Relaxed structures from a DFT study of Si on Ga's site at the As core of the 90° Shockley partial in GaAs (F-43m)

They can include metastable forms and reference structures, such as a clean host or a free molecule. Learned potentials proposed many of the starting structures, and made any amorphous part.

The defect in the dipole's cell (As288Ga287Si, charge +1), relaxed in r2SCAN:
576
Lattice="19.6274 -19.6999 0.0151 21.968 19.6999 -0.0305 0 0 16.0337" pbc="T T T"
As 20.429 -16.828 0.012
As 15.677 -13.533 0.012
Ga 17.995 -12.716 0.02
As 17.964 -10.254 0.018
As 10.99 -10.247 0.018
Ga 20.263 -9.413 0.01
As 20.329 -6.966 0.017
As 27.203 -6.99 0.001
Ga 29.509 -6.201 0.019
Ga 8.593 -6.112 0.017
Ga 15.694 -6.129 0.01
Ga 22.648 -6.141 0.011
As 8.501 -3.656 0.017
As 22.768 -3.687 0.003
As 29.563 -3.744 0.012
Ga 3.808 -2.867 0.015
Ga 18.193 -2.877 -0.004
Ga 25.09 -2.858 -0.005
As 18.537 -0.433 -0.005
Ga 1.103 0.411 0.021
As 35.444 2.827 0.004
As 21.144 2.867 -0.006
As 14.359 2.999 -0.01
Ga 16.642 3.746 -0.001
Ga 23.474 3.707 -0.007
Ga 37.755 3.708 -0.01
As 30.606 6.109 0.029
As 16.711 6.181 0.005
As 23.584 6.162 -0.003
Ga 19.004 6.987 -0.002
Ga 25.913 6.977 0.001
Ga 32.942 6.964 -0.001
As 12.131 9.407 -0.012
As 19.023 9.434 0.003
As 25.949 9.438 -0.002
Ga 14.429 10.2 0.026
Ga 21.32 10.262 -0.006
Ga 28.274 10.264 0.01
As 21.28 12.717 -0.01
As 28.246 12.727 -0.006
Ga 16.687 13.46 -0.009
Ga 23.582 13.541 -0.012
As 23.472 15.997 -0.022
Ga 18.848 16.795 -0.021
As 3.444 -0.415 0.078
Ga 7.906 0.397 0.058
Ga 30.59 3.624 0.084
As 14.403 12.64 0.068
Ga 31.874 -3.017 0.215
Ga 13.886 0.618 0.269
As 32.429 -0.626 0.724
Ga 11.642 0.609 1.303
As 34.722 -0.618 1.741
Ga 12.175 -6.044 1.944
As 12.24 -3.564 1.851
As 28.793 -0.473 1.949
Ga 24.331 0.43 1.932
As 10.968 2.93 1.895
Ga 8.7 7.01 1.943
As 16.979 -16.819 2.012
Ga 19.282 -15.99 2.017
As 19.167 -13.536 2.015
As 26.039 -13.503 1.986
Ga 14.468 -12.743 2.018
Ga 21.47 -12.714 2.008
As 14.465 -10.26 2.01
As 21.438 -10.258 1.995
As 28.294 -10.258 1.984
Ga 30.609 -9.511 1.999
Ga 9.821 -9.383 2.027
Ga 16.793 -9.426 2.024
Ga 23.738 -9.427 2.006
As 30.605 -7.083 2.008
As 16.838 -6.96 2.021
As 23.772 -6.978 2.008
As 9.828 -6.892 2.016
Ga 26.079 -6.169 2.002
Ga 19.171 -6.144 2.022
As 5.023 -3.668 2.027
As 19.308 -3.689 2.017
As 26.17 -3.714 1.999
Ga 35.105 -3.038 2.007
Ga 21.645 -2.852 2.004
Ga 28.475 -2.929 2.013
Ga 14.681 -2.804 1.979
As 21.975 -0.408 1.984
Ga 17.503 0.405 2.028
Ga 39.269 0.427 1.971
As 4.231 2.88 1.996
As 17.719 2.862 2.002
As 24.64 2.875 1.986
Ga 34.154 3.575 2.009
Ga 20.021 3.695 2.002
Ga 27.012 3.674 1.997
Ga 6.488 3.754 1.959
Ga 13.211 3.817 1.969
As 27.091 6.142 2
As 34.101 6.076 1.995
As 13.269 6.236 2.002
As 20.129 6.15 2.002
Ga 29.439 6.948 2.04
Ga 15.574 6.979 2.01
Ga 22.436 6.986 2.002
As 15.579 9.415 2.026
As 22.473 9.444 2.001
As 29.468 9.435 2.013
Ga 17.869 10.236 2.008
Ga 24.788 10.271 2.001
As 17.83 12.684 2.007
As 24.761 12.732 1.995
Ga 20.115 13.52 1.996
Ga 27.078 13.571 2.001
As 20.003 15.974 1.983
Ga 22.282 16.813 1.98
As 21.954 19.271 1.985
Ga 32.891 -6.306 2.115
Ga 7.342 -2.789 2.064
As 15.21 -0.397 2.059
Ga 4.643 0.427 2.063
As 31.709 2.775 2.137
As 32.854 -3.874 2.239
As 7.026 -0.335 2.202
Ga 31.037 0.399 2.454
As 11.754 -0.359 3.633
Ga 11.189 -2.747 3.912
As 38.072 -0.432 3.914
Ga 27.649 0.409 3.903
Ga 35.69 0.413 3.879
Ga 9.854 3.801 3.923
As 9.84 6.234 3.941
As 20.436 -16.825 4.018
Ga 22.726 -15.993 4.021
As 15.673 -13.544 4.015
As 22.614 -13.54 4.014
Ga 17.993 -12.72 4.014
Ga 24.906 -12.721 4.007
As 10.982 -10.258 4.026
As 17.97 -10.26 4.013
As 24.859 -10.274 4.007
Ga 27.156 -9.477 3.997
Ga 13.3 -9.381 4.005
Ga 20.285 -9.436 4.011
As 20.331 -6.981 4.01
As 27.159 -7.044 4.005
As 13.321 -6.894 3.983
Ga 29.469 -6.334 4.011
Ga 15.674 -6.101 4.021
Ga 22.642 -6.146 4.007
Ga 8.672 -5.996 4.027
As 29.461 -3.919 4.001
As 36.234 -3.772 4.031
As 22.764 -3.694 4.002
As 15.777 -3.638 4.029
As 8.699 -3.489 4.03
Ga 3.783 -2.875 4.019
Ga 25.079 -2.87 3.998
Ga 18.158 -2.844 4.017
As 3.441 -0.418 4.017
As 25.35 -0.419 3.973
Ga 1.123 0.418 3.994
Ga 14.053 0.396 4.047
Ga 20.875 0.422 4.022
As 28.151 2.832 4.024
As 14.285 2.868 3.956
As 21.157 2.872 4.003
As 35.413 2.857 3.996
As 7.569 3.001 3.989
Ga 16.582 3.676 4.001
Ga 23.489 3.704 3.995
Ga 37.75 3.697 3.978
As 16.682 6.132 4.011
As 23.599 6.165 4
Ga 32.94 6.949 4.008
Ga 12.133 7.014 4.002
Ga 18.981 6.956 4.006
Ga 25.929 6.99 4.001
As 12.12 9.442 4.009
As 19.011 9.409 4.007
As 25.973 9.459 4.001
Ga 14.433 10.189 4.038
Ga 21.308 10.248 4.005
Ga 28.305 10.305 4.01
As 21.271 12.704 4
As 28.307 12.788 3.999
Ga 16.687 13.477 4.019
Ga 23.572 13.531 3.996
As 23.454 15.986 3.987
Ga 18.849 16.814 3.98
As 18.526 -0.406 4.075
Ga 30.572 3.615 4.132
As 30.598 6.101 4.073
As 14.42 12.619 4.079
Ga 31.671 -3.044 4.243
Ga 8.066 0.61 4.287
As 31.156 -0.639 4.771
Ga 10.306 0.601 5.325
As 28.853 -0.621 5.762
As 34.775 -0.482 5.927
Ga 39.247 0.415 5.927
As 10.938 2.924 5.903
As 16.956 -16.827 6.015
Ga 19.267 -16.002 6.019
As 19.158 -13.544 6.019
As 26.038 -13.501 6.025
Ga 14.505 -12.7 6.017
Ga 21.462 -12.723 6.02
As 21.429 -10.266 6.029
As 28.297 -10.26 6.005
As 14.483 -10.233 6.005
Ga 30.603 -9.486 6.032
Ga 9.822 -9.388 6.032
Ga 16.808 -9.417 6.006
Ga 23.73 -9.438 6.01
As 30.602 -7.056 6.038
As 16.852 -6.96 6.007
As 23.758 -6.991 6.01
As 9.827 -6.897 6.029
Ga 26.064 -6.199 6.009
Ga 19.181 -6.144 6.003
Ga 12.171 -6.046 6.006
As 26.13 -3.754 6.01
As 4.998 -3.698 6.014
As 19.319 -3.694 6.007
As 12.228 -3.561 6.005
Ga 28.43 -3.025 5.986
Ga 21.654 -2.859 6.007
Ga 35.078 -2.947 6.018
Ga 7.303 -2.808 6.013
As 21.991 -0.415 6.018
Ga 24.309 0.441 5.998
As 4.227 2.886 6.016
As 17.698 2.859 6.013
As 24.623 2.885 6.009
Ga 13.23 3.711 5.969
Ga 20.014 3.684 6.005
Ga 26.979 3.702 6.002
Ga 34.234 3.692 6.038
Ga 6.495 3.757 6.019
As 20.124 6.143 6.009
As 13.255 6.16 5.989
As 27.08 6.162 6.014
As 34.154 6.155 6.011
Ga 8.705 7.001 5.963
Ga 15.554 6.953 6.016
Ga 22.435 6.974 6.004
Ga 29.423 6.977 6.049
As 15.572 9.395 6.037
As 22.47 9.432 6.006
As 29.461 9.453 6.024
Ga 17.867 10.216 6.011
Ga 24.785 10.257 6.004
As 17.838 12.663 6.01
As 24.751 12.716 5.999
Ga 20.115 13.525 6.002
Ga 27.066 13.548 5.997
As 20.004 15.984 5.989
Ga 22.286 16.822 5.989
As 21.972 19.283 5.964
Ga 32.899 -6.294 6.092
Ga 14.638 -2.776 6.055
As 6.746 -0.397 6.093
Ga 4.465 0.418 6.056
Ga 17.326 0.414 6.074
As 32.866 -3.86 6.173
As 14.932 -0.33 6.198
As 31.909 2.825 6.152
Ga 32.551 0.443 6.46
As 10.196 -0.385 7.635
Ga 10.811 -2.771 7.911
As 25.511 -0.418 7.938
Ga 27.905 0.421 7.897
Ga 35.929 0.389 7.882
Ga 9.872 3.769 7.924
As 20.429 -16.828 8.024
Ga 22.716 -15.991 8.033
As 15.677 -13.533 8.025
As 22.615 -13.522 8.032
Ga 17.995 -12.716 8.019
Ga 24.905 -12.68 8.02
As 17.964 -10.254 8.015
As 10.99 -10.247 8.042
As 24.859 -10.236 8.024
Ga 13.324 -9.409 8.018
Ga 20.264 -9.414 8.018
Ga 27.174 -9.436 8.012
As 20.329 -6.966 8.012
As 27.203 -6.99 8.014
As 13.352 -6.938 7.99
Ga 29.509 -6.201 8.035
Ga 8.593 -6.112 8.033
Ga 15.694 -6.13 8.007
Ga 22.648 -6.142 8.01
As 36.226 -3.797 8.005
As 8.501 -3.656 8.033
As 15.831 -3.679 8.012
As 22.768 -3.687 8.015
As 29.563 -3.744 8.029
Ga 3.808 -2.867 8.03
Ga 18.193 -2.877 8.021
Ga 25.09 -2.858 8.008
As 18.538 -0.433 8.022
As 38.223 -0.439 7.965
Ga 1.103 0.41 8.037
Ga 20.856 0.419 8.002
As 35.444 2.827 8.02
As 7.627 2.879 7.997
As 21.144 2.867 8.014
As 28.189 2.86 7.983
As 14.359 2.999 8.006
Ga 16.642 3.746 8.016
Ga 23.474 3.707 8.011
Ga 37.755 3.708 8.003
As 30.606 6.109 8.048
As 9.84 6.203 7.96
As 16.711 6.181 8.022
As 23.584 6.162 8.015
Ga 12.139 6.976 7.991
Ga 19.004 6.987 8.014
Ga 25.913 6.977 8.019
Ga 32.942 6.964 8.017
As 12.131 9.407 8.002
As 19.023 9.434 8.019
As 25.949 9.438 8.015
Ga 14.429 10.2 8.041
Ga 21.32 10.262 8.01
Ga 28.274 10.264 8.027
As 21.28 12.717 8.007
As 28.246 12.727 8.011
Ga 16.687 13.46 8.007
Ga 23.582 13.541 8.004
As 23.472 15.997 7.994
Ga 18.848 16.795 7.996
As 3.444 -0.415 8.094
Ga 7.906 0.397 8.073
Ga 30.59 3.624 8.102
As 14.403 12.64 8.085
Ga 31.874 -3.017 8.233
Ga 13.886 0.618 8.285
As 32.43 -0.626 8.741
Ga 11.642 0.608 9.318
As 34.723 -0.615 9.759
As 12.238 -3.562 9.868
Ga 24.33 0.426 9.949
As 10.969 2.93 9.91
As 16.979 -16.818 10.027
Ga 19.285 -16.001 10.031
As 19.166 -13.543 10.02
As 26.048 -13.509 10.003
Ga 14.476 -12.74 10.031
Ga 21.464 -12.734 10.047
As 14.486 -10.257 10.036
As 28.306 -10.26 10.003
Ga 30.618 -9.511 10.017
Ga 9.82 -9.383 10.047
Ga 16.815 -9.411 10.01
Ga 23.756 -9.415 10.044
As 30.607 -7.083 10.024
As 16.83 -6.954 10.033
As 23.778 -6.973 10.013
As 9.828 -6.892 10.033
Ga 19.164 -6.168 10.006
Ga 26.089 -6.167 10.017
Ga 12.174 -6.042 9.958
As 5.023 -3.669 10.043
As 19.313 -3.709 10.044
As 26.17 -3.714 10.014
Ga 35.106 -3.036 10.025
Ga 21.647 -2.86 10.017
Ga 28.476 -2.929 10.03
Ga 14.679 -2.803 9.994
As 28.793 -0.472 9.965
As 21.975 -0.413 10.002
Ga 17.501 0.408 10.049
Ga 39.27 0.426 9.988
As 4.237 2.87 10.014
As 17.718 2.864 10.021
As 24.639 2.872 10.004
Ga 34.158 3.578 10.026
Ga 6.493 3.748 9.976
Ga 20.02 3.696 10.02
Ga 27.012 3.672 10.014
Ga 13.211 3.818 9.984
As 27.091 6.141 10.017
As 34.107 6.08 10.013
As 13.27 6.236 10.017
As 20.129 6.151 10.019
Ga 8.707 7.007 9.961
Ga 15.575 6.98 10.026
Ga 22.436 6.986 10.019
As 15.58 9.416 10.042
As 22.472 9.443 10.018
As 29.467 9.435 10.031
Ga 17.87 10.236 10.024
Ga 24.787 10.271 10.018
As 17.831 12.684 10.023
As 24.76 12.732 10.012
Ga 20.115 13.52 10.013
Ga 27.078 13.57 10.018
As 20.003 15.974 10
Ga 22.283 16.812 9.997
As 21.955 19.27 10.001
As 21.414 -10.239 10.07
Ga 32.893 -6.305 10.131
Ga 7.343 -2.791 10.08
As 15.21 -0.397 10.077
Ga 4.646 0.419 10.081
Ga 29.438 6.948 10.058
As 7.029 -0.337 10.218
As 31.712 2.776 10.155
As 32.855 -3.873 10.256
Ga 31.038 0.4 10.472
As 11.753 -0.359 11.649
Ga 11.187 -2.746 11.929
As 38.073 -0.432 11.931
Ga 27.647 0.405 11.92
Ga 35.694 0.42 11.896
Ga 9.859 3.798 11.939
As 20.438 -16.829 12.034
Ga 22.732 -16.011 12.037
As 22.628 -13.554 12.031
As 15.69 -13.524 12.032
Ga 18.027 -12.737 12.031
Ga 24.921 -12.731 12.024
As 10.988 -10.257 12.043
As 24.877 -10.282 12.024
As 18.03 -10.239 12.03
Ga 27.175 -9.476 12.014
Ga 13.308 -9.378 12.022
Si 20.293 -9.439 12.028
As 20.324 -7.041 12.027
As 27.163 -7.043 12.022
As 13.32 -6.892 11.999
Ga 29.474 -6.333 12.028
Ga 22.667 -6.171 12.023
Ga 15.669 -6.097 12.037
Ga 8.671 -5.997 12.044
As 29.462 -3.918 12.018
As 36.236 -3.77 12.048
As 22.752 -3.713 12.019
As 15.775 -3.636 12.046
As 8.698 -3.49 12.047
Ga 3.783 -2.88 12.035
Ga 18.158 -2.851 12.034
Ga 25.075 -2.882 12.015
As 3.442 -0.423 12.034
As 25.346 -0.427 11.99
Ga 1.124 0.412 12.011
Ga 20.874 0.419 12.039
As 28.151 2.829 12.041
As 14.284 2.869 11.973
As 21.156 2.869 12.02
As 35.423 2.866 12.013
As 7.574 2.997 12.006
Ga 16.58 3.68 12.018
Ga 23.488 3.703 12.012
Ga 37.763 3.707 11.995
As 16.681 6.134 12.028
As 9.847 6.23 11.958
As 23.597 6.164 12.017
Ga 12.138 7.014 12.019
Ga 18.98 6.957 12.022
Ga 25.927 6.989 12.018
Ga 32.943 6.95 12.025
As 12.128 9.441 12.026
As 19.011 9.41 12.024
As 25.971 9.458 12.017
Ga 21.308 10.247 12.022
Ga 28.302 10.304 12.026
As 21.271 12.703 12.017
As 28.306 12.788 12.016
Ga 16.688 13.478 12.035
Ga 23.571 13.53 12.013
As 23.454 15.985 12.003
Ga 18.85 16.814 11.997
As 18.526 -0.411 12.092
Ga 14.051 0.397 12.063
Ga 30.572 3.615 12.149
As 30.6 6.101 12.09
Ga 14.439 10.19 12.054
As 14.422 12.62 12.095
Ga 31.672 -3.043 12.26
Ga 8.069 0.606 12.305
As 31.156 -0.638 12.788
Ga 10.307 0.599 13.343
As 28.853 -0.621 13.779
As 34.777 -0.478 13.942
Ga 39.248 0.415 13.944
As 10.939 2.922 13.922
As 16.957 -16.826 14.034
Ga 19.27 -16.013 14.038
As 19.156 -13.551 14.047
As 26.046 -13.507 14.043
Ga 14.513 -12.698 14.038
Ga 21.456 -12.741 14.015
As 28.309 -10.262 14.02
As 14.504 -10.23 14.013
As 21.405 -10.246 13.989
Ga 30.612 -9.485 14.047
Ga 9.82 -9.387 14.046
Ga 23.746 -9.425 14.005
As 16.844 -6.953 14.029
As 23.764 -6.985 14.038
As 9.827 -6.897 14.045
Ga 26.075 -6.197 14.028
Ga 12.17 -6.044 14.025
As 26.13 -3.754 14.029
As 4.998 -3.699 14.032
As 19.324 -3.713 14.014
As 12.226 -3.56 14.022
Ga 28.43 -3.024 14.003
Ga 21.656 -2.866 14.027
Ga 35.079 -2.944 14.034
Ga 7.304 -2.81 14.031
As 21.991 -0.421 14.033
Ga 24.309 0.438 14.014
As 4.233 2.876 14.032
As 17.696 2.86 14.027
As 24.623 2.882 14.024
Ga 13.231 3.711 13.986
Ga 20.013 3.685 14.021
Ga 26.978 3.701 14.018
Ga 6.5 3.751 14.035
As 20.123 6.143 14.025
As 13.256 6.16 14.008
As 27.08 6.161 14.03
As 34.16 6.158 14.027
Ga 8.713 6.998 13.979
Ga 15.555 6.954 14.034
Ga 22.434 6.974 14.021
As 22.469 9.432 14.023
As 29.46 9.453 14.039
Ga 17.868 10.216 14.029
Ga 24.784 10.256 14.021
As 17.838 12.663 14.027
As 24.75 12.715 14.016
Ga 20.116 13.525 14.019
Ga 27.065 13.547 14.014
As 20.004 15.984 14.006
Ga 22.286 16.821 14.007
As 21.972 19.283 13.982
Ga 16.83 -9.402 14.054
As 30.605 -7.055 14.056
Ga 32.901 -6.293 14.109
Ga 19.174 -6.167 14.052
Ga 14.635 -2.776 14.074
As 6.748 -0.401 14.111
Ga 4.467 0.41 14.072
Ga 17.324 0.416 14.087
Ga 34.238 3.694 14.055
Ga 29.423 6.977 14.065
As 15.573 9.396 14.056
As 32.868 -3.858 14.19
As 14.93 -0.329 14.214
As 31.912 2.828 14.168
Ga 32.552 0.445 14.477
As 10.197 -0.385 15.653
Ga 10.811 -2.771 15.93
Ga 27.904 0.421 15.914
Ga 35.929 0.39 15.899
Ga 9.872 3.769 15.942
Ga 22.716 -15.991 16.037
As 22.615 -13.522 16.032
Ga 24.904 -12.68 16.029
As 24.859 -10.236 16.024
Ga 13.324 -9.409 16.028
Ga 27.173 -9.437 16.015
As 13.352 -6.938 16.007
As 36.226 -3.797 16.021
As 15.83 -3.679 16.028
As 25.511 -0.418 15.956
As 38.223 -0.439 15.982
Ga 20.856 0.419 16.016
As 7.627 2.879 16.017
As 28.189 2.86 15.999
As 9.84 6.203 15.979
Ga 12.139 6.976 16.009
